Relaxed structures from a DFT study of the aqueous equilibrium [Zn(HSO4)(H2O)5]⁺ ⇌ [Zn(SO4)(H2O)5] + H⁺; ligand, in any protonation state: sulfate

They can include metastable forms and fragments. Learned potentials proposed many of the starting structures.

A dissolved species (11 H, 9 O, 1 S and 1 Zn atoms, charge +1, singlet), relaxed in B3LYP-D4 in a continuum of water:
22
pbc="F F F"
Zn 0.234 -0.082 -0.578
O -0.234 1.74 0.41
S -1.118 1.908 1.587
O -1.223 3.276 2.028
O -0.373 1.162 2.784
O -2.392 1.223 1.383
O 2.259 0.477 -0.42
O 0.11 0.864 -2.457
O -1.818 -0.548 -0.625
O 0.38 -1.045 1.401
O 0.808 -1.918 -1.462
H -0.074 0.266 2.468
H 2.454 1.065 0.329
H 2.889 -0.258 -0.347
H 0.906 0.792 -3.009
H -0.623 0.56 -3.016
H -2.262 -0.026 0.083
H -2.028 -1.479 -0.448
H 1.276 -1.356 1.616
H -0.202 -1.815 1.517
H 0.631 -2.704 -0.919
H 0.402 -2.103 -2.325

A dissolved species (11 H, 9 O, 1 S and 1 Zn atoms, charge +1, singlet), relaxed in B3LYP-D4 in a continuum of water:
22
pbc="F F F"
Zn -0.254 -0.065 0.523
O 0.719 1.535 -0.486
S 1.02 1.612 -1.934
O 2.125 0.489 -2.195
O -0.15 1.249 -2.731
O 1.665 2.843 -2.316
O 0.934 -1.451 -0.697
O -1.402 1.313 1.638
O -1.706 -0.195 -0.999
O 1.296 0.048 1.943
O -1.045 -1.728 1.574
H 1.824 -0.357 -1.767
H -1.372 0.327 -1.766
H 1.566 -1.982 -0.183
H 0.403 -2.092 -1.202
H -2.364 1.184 1.592
H -1.19 1.349 2.585
H -2.566 0.189 -0.765
H 1.555 -0.799 2.343
H 2.118 0.441 1.606
H -1.447 -2.412 1.012
H -1.728 -1.497 2.226

A dissolved species with 12 outer waters (35 H, 21 O, 1 S and 1 Zn atoms, charge +1, singlet), relaxed in B3LYP-D4 in a continuum of water:
58
pbc="F F F"
Zn 0.03 0.293 -0.647
O -0.635 2.19 0.257
S -1.39 2.361 1.509
O -1.491 3.75 1.923
O -0.504 1.668 2.631
O -2.672 1.662 1.474
O 1.941 1.177 -0.805
O -0.599 1.07 -2.492
O -1.906 -0.443 -0.272
O 0.486 -0.344 1.389
O 0.755 -1.547 -1.391
H -0.068 0.826 2.236
H 2.169 1.805 -0.06
H 2.628 0.471 -0.795
H 0.158 1.446 -3
H -1.047 0.414 -3.079
H -2.54 0.207 0.076
H -2.367 -1.034 -0.911
H 1.45 -0.496 1.609
H -0.005 -1.17 1.65
H 0.229 -2.324 -1.069
H 0.778 -1.611 -2.385
O -2.996 -0.833 2.975
H -2.989 -0.068 2.368
H -2.603 -0.461 3.798
O 0.814 -1.723 -4.072
H -0.113 -1.424 -4.226
H 1.37 -1.02 -4.441
O 3.387 -1.164 -0.743
H 4.056 -1.515 -1.35
H 2.518 -1.536 -1.024
O -1.031 -2.455 2.077
H -1.805 -1.92 2.409
H -0.733 -2.988 2.83
O 1.733 2.206 -3.362
H 2.297 1.707 -3.972
H 1.998 1.905 -2.462
O 0.965 5.036 1.383
H 0.078 4.692 1.621
H 1.217 5.614 2.119
O -1.783 -0.883 -3.996
H -2.42 -0.719 -4.707
H -2.229 -1.48 -3.346
O 2.564 2.805 1.208
H 2.015 3.627 1.271
H 3.48 3.115 1.149
O 3.07 -0.723 1.923
H 3.362 -0.983 1.017
H 3.23 -1.502 2.477
O -1.699 0.561 5.017
H -1.206 1.038 4.321
H -1.021 0.09 5.524
O -0.836 -3.525 -0.427
H -0.549 -4.45 -0.39
H -0.968 -3.236 0.51
O -2.772 -2.387 -1.958
H -2.151 -2.982 -1.471
H -3.65 -2.793 -1.898
